Relaxed point defects in Sc4Bi3Te (Cmmm)

Each is one defect in a periodic cell, named by the atoms that it adds and removes. Nearby atoms may have rearranged, and its site needn't be the most stable one. Unless it was free, the lattice is the bulk crystal's, which may come from another functional.

One interstitial N atom (Bi24NSc32Te8), relaxed in r2SCAN+rVV10 with the lattice free:
65
Lattice="-8.4273 0 -8.4546 16.8547 0 0 0 -11.9238 0" pbc="T T T"
Bi 2.107 -8.98 -8.428
Bi 6.326 -8.98 -8.428
Sc 1.985 -5.98 -8.354
Sc 6.447 -5.98 -8.354
Bi -6.224 -3.012 -8.355
Bi -2.198 -3.012 -8.355
Sc -6.305 -0.028 -8.437
Sc -2.117 -0.028 -8.437
Te -4.211 -6.211 -6.704
Sc 0.097 -3.012 -6.45
Sc 8.335 -3.012 -6.45
Bi 4.216 -0.037 -6.358
Te 0.026 -11.922 -6.349
Te 8.406 -11.922 -6.349
Sc -4.211 -9.112 -6.348
Sc 4.216 -8.996 -6.318
Sc -0.021 -8.947 -6.348
Sc 8.454 -8.947 -6.348
Bi -0.105 -5.973 -6.254
Te 4.216 -6 -6.302
Bi 8.538 -5.973 -6.254
Sc 4.216 -3.012 -6.347
Bi -4.211 -0.156 -6.333
Sc -4.211 -3.276 -5.923
Sc -2.138 -11.8 -4.228
Sc 10.571 -11.8 -4.228
Bi 2.091 -8.953 -4.228
Bi 6.342 -8.953 -4.228
Bi -2.125 -8.824 -4.228
Bi 10.558 -8.824 -4.228
Sc 2.069 -5.964 -4.228
Sc 6.363 -5.964 -4.228
Sc -2.499 -5.679 -4.228
Sc 10.932 -5.679 -4.228
N -4.211 -4.528 -4.228
Bi 2.126 -2.989 -4.228
Bi 6.307 -2.989 -4.228
Bi -1.777 -2.758 -4.228
Bi 10.21 -2.758 -4.228
Sc 2.153 -0.006 -4.228
Sc 6.279 -0.006 -4.228
Sc 12.644 -3.276 -2.533
Bi -0.105 -5.973 -2.203
Te 4.216 -6 -2.154
Bi 8.538 -5.973 -2.203
Te 0.026 -11.922 -2.108
Te 8.406 -11.922 -2.108
Sc 12.644 -9.112 -2.109
Sc 4.216 -8.996 -2.139
Sc -0.021 -8.947 -2.108
Sc 8.454 -8.947 -2.108
Sc 4.216 -3.012 -2.11
Bi 12.644 -0.156 -2.123
Bi 4.216 -0.037 -2.099
Sc 0.097 -3.012 -2.007
Sc 8.335 -3.012 -2.007
Te 12.644 -6.211 -1.752
Sc 1.985 -5.98 -0.102
Sc 6.447 -5.98 -0.102
Bi 10.631 -3.012 -0.101
Bi 14.657 -3.012 -0.101
Bi 2.107 -8.98 -0.028
Bi 6.326 -8.98 -0.028
Sc 10.55 -0.028 -0.019
Sc 14.737 -0.028 -0.019
